Relaxed structures: Im-3m Ta(110) on Pna21 ZnCl2(110)

16 cells of Ta(110) on 2 of ZnCl2(110), with [1-11] along [1-11]; the film is strained by +2.0% and −4.7% in the plane and +1.4% along its normal. The learned potential PET-MAD placed the film on the substrate, for up to three pairs of terminations. DFT then relaxed up to 6 Å on each side of the interface, with the rest of the substrate held and the rest of the film rigid, and the same atoms of each slab alone.

The interface (Cl64Ta80Zn32), relaxed in r2SCAN+rVV10:
176
Lattice="6.0558 9.8617 0 -6.0558 9.8617 0 0 0 43.2" pbc="T T F"
Cl -2.127 3.799 6.671
Cl -2.127 13.661 6.671
Cl -2.314 9.995 7.714
Cl 3.742 9.995 7.714
Zn -2.934 12.245 8.049
Zn 3.122 12.245 8.049
Cl 0.829 2.093 8.193
Cl 0.829 11.955 8.193
Cl -2.364 6.469 8.91
Cl 3.692 6.469 8.91
Cl 0.687 8.465 9.252
Zn -3.074 8.633 9.29
Zn 2.982 8.633 9.29
Cl 0.687 18.327 9.252
Zn -0.28 6.497 9.605
Zn -0.28 16.358 9.605
Zn -0.027 2.758 10.139
Zn -0.027 12.619 10.139
Cl -2.262 12.698 10.246
Cl 3.794 12.698 10.246
Cl 0.828 4.902 10.593
Cl 0.828 14.764 10.593
Cl -2.296 9.195 11.368
Cl 3.76 9.195 11.368
Cl 0.785 1.494 11.864
Cl 0.785 11.355 11.864
Cl -2.274 5.75 12.627
Cl -2.274 15.612 12.627
Zn -3.039 7.853 13.03
Zn 3.016 7.853 13.03
Cl 0.743 7.794 13.079
Cl 0.743 17.656 13.079
Cl -2.285 12.126 13.788
Cl 3.771 12.126 13.788
Zn -0.012 2.226 13.854
Zn -0.012 12.087 13.854
Zn -3.039 14.219 14.243
Zn 3.016 14.219 14.243
Cl 0.743 4.319 14.309
Cl 0.743 14.18 14.309
Cl 3.771 8.65 15.018
Cl -2.284 8.65 15.018
Zn -0.012 8.591 15.067
Zn -0.012 18.453 15.067
Cl -5.302 10.694 15.47
Cl 0.754 10.694 15.47
Cl -2.274 5.104 16.25
Cl -2.274 14.966 16.25
Cl 0.754 7.229 16.71
Cl 0.754 17.091 16.71
Cl -2.274 11.501 17.489
Cl 3.781 11.501 17.489
Cl 0.743 3.683 17.941
Cl 0.743 13.545 17.941
Zn -3.039 13.604 17.892
Zn 3.016 13.604 17.892
Cl -2.285 8.015 18.65
Zn -0.012 7.976 18.716
Cl 3.771 8.015 18.65
Zn -0.012 17.838 18.716
Zn -3.039 10.108 19.106
Zn 3.016 10.108 19.106
Cl -5.312 10.069 19.172
Cl 0.743 10.069 19.172
Cl -2.285 4.539 19.881
Zn -0.012 4.48 19.929
Zn -0.012 14.342 19.929
Cl -2.285 14.401 19.881
Cl 0.754 6.583 20.333
Cl 0.754 16.445 20.333
Cl 3.66 10.639 21.232
Cl -2.483 10.665 21.258
Cl 0.703 12.769 21.4
Cl 1.005 3.183 21.468
Zn 2.546 9.04 22.423
Zn -3.449 9.056 22.531
Cl 3.77 7.263 22.729
Cl -1.983 7.444 22.824
Cl 0.473 9.485 22.807
Cl -5.58 9.408 22.965
Cl -1.872 4.051 23.151
Zn 0.226 13.76 23.352
Zn 0.341 3.95 23.498
Cl 1.361 15.64 23.574
Cl -1.922 14.049 23.719
Cl 1.013 5.831 24.62
Cl 1.421 2.435 24.847
Zn -0.669 7.901 24.907
Zn -2.693 5.156 25.047
Zn -1.686 16.127 25.069
Cl 1.116 12.402 25.176
Zn -0.4 18.694 25.168
Cl -1.759 10.931 25.283
Cl 2.344 9.125 25.355
Cl -3.704 8.3 25.49
Cl 4.294 11.75 25.487
Ta -0.602 5.974 27.11
Ta -1.754 9.152 27.137
Ta 2.403 10.959 27.138
Ta -2.945 12.264 27.125
Ta 0.487 2.922 27.179
Ta 2.053 5.42 27.19
Ta 3.59 7.86 27.171
Ta -0.263 11.587 27.242
Ta 1.267 14.068 27.187
Ta 0.149 17.023 27.221
Ta -2.126 3.633 27.321
Ta -3.212 6.575 27.291
Ta 0.841 8.471 27.278
Ta -4.475 9.754 27.376
Ta 5.069 10.319 27.387
Ta -1.403 14.616 27.365
Ta -1.19 7.546 29.534
Ta -2.317 10.666 29.544
Ta 1.838 12.503 29.546
Ta -0.07 4.486 29.556
Ta -2.707 5.102 29.626
Ta 1.455 6.947 29.552
Ta -3.827 8.202 29.59
Ta 2.97 9.413 29.555
Ta 0.321 10.033 29.553
Ta -4.987 11.301 29.619
Ta 4.473 11.882 29.625
Ta -0.809 13.093 29.606
Ta -3.466 13.746 29.573
Ta 0.705 15.585 29.589
Ta -1.964 16.192 29.59
Ta -0.422 18.616 29.611
Ta 0.505 2.943 31.949
Ta -2.144 3.559 31.949
Ta 2.019 5.408 31.949
Ta -0.63 6.025 31.949
Ta -3.28 6.641 31.949
Ta 3.533 7.874 31.949
Ta 0.884 8.49 31.949
Ta -1.766 9.106 31.949
Ta -4.415 9.723 31.949
Ta 5.047 10.339 31.949
Ta 2.398 10.955 31.949
Ta -0.252 11.572 31.949
Ta -2.901 12.188 31.949
Ta 1.262 14.037 31.949
Ta -1.387 14.654 31.949
Ta 0.127 17.119 31.949
Ta -0.063 4.483 34.335
Ta -2.712 5.1 34.335
Ta 1.451 6.949 34.335
Ta -1.199 7.565 34.335
Ta -3.848 8.181 34.335
Ta 2.965 9.414 34.335
Ta 0.315 10.03 34.335
Ta -2.334 10.647 34.335
Ta -4.983 11.263 34.335
Ta 4.479 11.879 34.335
Ta 1.829 12.496 34.335
Ta -0.82 13.112 34.335
Ta -3.469 13.729 34.335
Ta 0.694 15.578 34.335
Ta -1.955 16.194 34.335
Ta -0.442 18.659 34.335
Ta 0.504 2.943 36.576
Ta -2.146 3.559 36.576
Ta 2.018 5.408 36.576
Ta -0.632 6.024 36.576
Ta -3.281 6.641 36.576
Ta 3.532 7.873 36.576
Ta 0.882 8.49 36.576
Ta -1.767 9.106 36.576
Ta -4.417 9.722 36.576
Ta 5.046 10.339 36.576
Ta 2.396 10.955 36.576
Ta -0.253 11.572 36.576
Ta -2.902 12.188 36.576
Ta 1.261 14.037 36.576
Ta -1.389 14.653 36.576
Ta 0.125 17.119 36.576

The strained slab of Im-3m Ta(110) alone (Ta80), relaxed in r2SCAN+rVV10:
80
Lattice="6.0558 9.8617 0 -6.0558 9.8617 0 0 0 22.4" pbc="T T F"
Ta 0.508 2.965 6.551
Ta -2.142 3.58 6.551
Ta 2.022 5.43 6.551
Ta -0.627 6.046 6.551
Ta -3.277 6.662 6.551
Ta 3.536 7.894 6.551
Ta 0.887 8.512 6.551
Ta -1.763 9.127 6.551
Ta -4.412 9.744 6.551
Ta 5.05 10.36 6.551
Ta 2.4 10.976 6.551
Ta -0.249 11.593 6.551
Ta -2.899 12.209 6.551
Ta 1.265 14.059 6.551
Ta -1.385 14.674 6.551
Ta 0.13 17.141 6.551
Ta -0.06 4.505 8.832
Ta -2.71 5.121 8.832
Ta 1.454 6.97 8.832
Ta -1.196 7.587 8.832
Ta -3.845 8.203 8.832
Ta 2.968 9.436 8.832
Ta 0.318 10.052 8.832
Ta -2.331 10.668 8.832
Ta -4.981 11.285 8.832
Ta 4.482 11.901 8.832
Ta 1.832 12.518 8.832
Ta -0.817 13.134 8.832
Ta -3.467 13.75 8.832
Ta 0.697 15.599 8.832
Ta -1.953 16.216 8.832
Ta -0.439 18.681 8.832
Ta 0.506 2.964 11.202
Ta -2.144 3.58 11.202
Ta 2.02 5.429 11.202
Ta -0.63 6.045 11.202
Ta -3.279 6.662 11.202
Ta 3.534 7.894 11.202
Ta 0.884 8.511 11.202
Ta -1.765 9.127 11.202
Ta -4.414 9.743 11.202
Ta 5.048 10.36 11.202
Ta 2.398 10.976 11.202
Ta -0.251 11.593 11.202
Ta -2.901 12.209 11.202
Ta 1.263 14.058 11.202
Ta -1.387 14.674 11.202
Ta 0.127 17.14 11.202
Ta -0.062 4.504 13.588
Ta -2.712 5.12 13.588
Ta 1.452 6.969 13.588
Ta -1.198 7.586 13.588
Ta -3.847 8.202 13.588
Ta 2.966 9.435 13.588
Ta 0.316 10.051 13.588
Ta -2.333 10.668 13.588
Ta -4.983 11.284 13.588
Ta 4.48 11.9 13.588
Ta 1.83 12.517 13.588
Ta -0.819 13.133 13.588
Ta -3.469 13.749 13.588
Ta 0.695 15.598 13.588
Ta -1.955 16.215 13.588
Ta -0.441 18.68 13.588
Ta 0.505 2.963 15.829
Ta -2.145 3.58 15.829
Ta 2.019 5.429 15.829
Ta -0.631 6.045 15.829
Ta -3.28 6.661 15.829
Ta 3.533 7.894 15.829
Ta 0.883 8.511 15.829
Ta -1.766 9.127 15.829
Ta -4.416 9.743 15.829
Ta 5.046 10.36 15.829
Ta 2.397 10.976 15.829
Ta -0.252 11.592 15.829
Ta -2.902 12.209 15.829
Ta 1.262 14.058 15.829
Ta -1.388 14.674 15.829
Ta 0.126 17.14 15.829

The interface (Cl64Ta80Zn32), relaxed in r2SCAN+rVV10:
176
Lattice="6.0558 9.8617 0 -6.0558 9.8617 0 0 0 43.2" pbc="T T F"
Cl 0.958 5.271 6.56
Cl 0.958 15.133 6.56
Cl -2.267 9.799 7.475
Cl 3.789 9.799 7.475
Cl 0.655 1.963 7.99
Cl 0.655 11.825 7.99
Zn 0.223 6.138 8.371
Zn -3.268 11.493 8.426
Zn 2.788 11.493 8.426
Zn 0.223 15.999 8.371
Cl -2.103 6.219 8.456
Cl -2.103 16.081 8.456
Zn -2.928 8.181 9.043
Zn 3.128 8.181 9.043
Cl 0.863 8.257 9.044
Cl 0.863 18.119 9.044
Cl -2.33 12.841 9.885
Cl 3.725 12.841 9.885
Zn -0.032 2.904 9.969
Zn -0.032 12.766 9.969
Cl 0.714 4.959 10.346
Cl 0.714 14.821 10.346
Cl -2.28 9.14 11.025
Cl 3.776 9.14 11.025
Cl 0.689 1.441 11.55
Cl 0.689 11.303 11.55
Cl -2.274 5.75 12.342
Cl -2.274 15.612 12.342
Zn -3.039 7.853 12.745
Zn 3.016 7.853 12.745
Cl 0.743 7.794 12.794
Cl 0.743 17.656 12.794
Cl -2.285 12.126 13.503
Cl 3.771 12.126 13.503
Zn -0.012 2.226 13.569
Zn -0.012 12.087 13.569
Cl 0.743 4.319 14.024
Zn -3.039 14.219 13.958
Cl 0.743 14.18 14.024
Zn 3.016 14.219 13.958
Cl 3.771 8.65 14.733
Cl -2.284 8.65 14.733
Zn -0.012 8.591 14.782
Zn -0.012 18.453 14.782
Cl -5.302 10.694 15.185
Cl 0.754 10.694 15.185
Cl -2.274 5.104 15.965
Cl -2.274 14.966 15.965
Cl 0.754 7.229 16.425
Cl 0.754 17.091 16.425
Cl -2.274 11.501 17.204
Cl 3.781 11.501 17.204
Zn -3.039 13.604 17.608
Zn 3.016 13.604 17.608
Cl 0.743 3.683 17.656
Cl 0.743 13.545 17.656
Cl -2.285 8.015 18.365
Zn -0.012 7.976 18.431
Cl 3.771 8.015 18.365
Zn -0.012 17.838 18.431
Zn -3.039 10.108 18.821
Zn 3.016 10.108 18.821
Cl -5.312 10.069 18.887
Cl 0.743 10.069 18.887
Cl -2.285 4.539 19.596
Zn -0.012 4.48 19.644
Zn -0.012 14.342 19.644
Cl -2.285 14.401 19.596
Cl 0.754 6.583 20.048
Cl 0.754 16.445 20.048
Cl -2.378 10.702 20.913
Cl 3.743 10.8 20.902
Cl 0.664 12.793 21.133
Cl 0.442 3.129 21.445
Cl 3.858 7.388 21.938
Zn -3.225 8.925 22.034
Cl -2.19 7.091 22.093
Zn 3.106 9.444 22.611
Cl -5.178 9.499 22.893
Cl 0.88 9.385 22.952
Cl -2.412 13.538 23.074
Zn -0.146 13.645 23.076
Zn 2.924 5.795 23.197
Cl 0.704 15.702 23.202
Zn -0.199 3.911 23.51
Cl 0.741 5.983 23.512
Cl -2.171 4.045 24.563
Cl 3.985 9.986 24.743
Cl 0.851 12.369 24.652
Cl 0.709 2.356 25.003
Zn -5.205 8.885 25.159
Zn 0.838 9.887 25.224
Cl 3.832 6.396 25.332
Cl -1.466 7.607 25.422
Zn 1.151 16.119 25.401
Cl -2.448 10.918 25.473
Ta -0.465 0.915 27.118
Ta -1.716 3.999 27.139
Ta 3.981 8.36 27.059
Ta -1.21 9.471 27.237
Ta 0.25 11.996 27.178
Ta 0.929 3.426 27.284
Ta -0.165 6.415 27.337
Ta -2.912 7.013 27.345
Ta -0.93 15.061 27.343
Ta 2.418 5.778 27.382
Ta -3.942 10.093 27.402
Ta 2.923 11.361 27.41
Ta -2.39 12.651 27.412
Ta 0.504 17.625 27.443
Ta 1.711 14.411 27.455
Ta 1.412 8.872 27.561
Ta -1.103 2.433 29.614
Ta -0.736 7.967 29.639
Ta 3.425 9.827 29.647
Ta -1.854 11.047 29.628
Ta -1.509 16.604 29.627
Ta 0.373 4.884 29.685
Ta -2.272 5.497 29.654
Ta 1.896 7.316 29.742
Ta -3.422 8.58 29.682
Ta 0.795 10.467 29.678
Ta -4.512 11.687 29.654
Ta 2.312 12.894 29.689
Ta -0.362 13.52 29.661
Ta -3.023 14.138 29.696
Ta 1.121 15.979 29.703
Ta -0.007 19.119 29.68
Ta 0.958 3.352 32.04
Ta -1.691 3.968 32.04
Ta 2.472 5.817 32.04
Ta -0.177 6.433 32.04
Ta -2.827 7.05 32.04
Ta 3.986 8.283 32.04
Ta 1.336 8.899 32.04
Ta -1.313 9.515 32.04
Ta -3.962 10.132 32.04
Ta 5.5 10.748 32.04
Ta 2.851 11.364 32.04
Ta 0.201 11.981 32.04
Ta -2.448 12.597 32.04
Ta 1.715 14.446 32.04
Ta -0.934 15.062 32.04
Ta 0.579 17.528 32.04
Ta -1.124 2.427 34.427
Ta 0.39 4.892 34.427
Ta -2.26 5.508 34.427
Ta 1.904 7.358 34.427
Ta -0.746 7.974 34.427
Ta -3.395 8.59 34.427
Ta 3.418 9.823 34.427
Ta 0.768 10.439 34.427
Ta -1.881 11.056 34.427
Ta -4.531 11.672 34.427
Ta 2.282 12.905 34.427
Ta -0.367 13.521 34.427
Ta -3.017 14.138 34.427
Ta 1.147 15.987 34.427
Ta -1.503 16.603 34.427
Ta 0.011 19.068 34.427
Ta 0.957 3.351 36.667
Ta -1.693 3.968 36.667
Ta 2.471 5.817 36.667
Ta -0.179 6.433 36.667
Ta -2.828 7.05 36.667
Ta 3.985 8.282 36.667
Ta 1.335 8.899 36.667
Ta -1.314 9.515 36.667
Ta -3.964 10.131 36.667
Ta 5.499 10.748 36.667
Ta 2.849 11.364 36.667
Ta 0.2 11.98 36.667
Ta -2.45 12.597 36.667
Ta 1.714 14.446 36.667
Ta -0.936 15.062 36.667
Ta 0.578 17.528 36.667
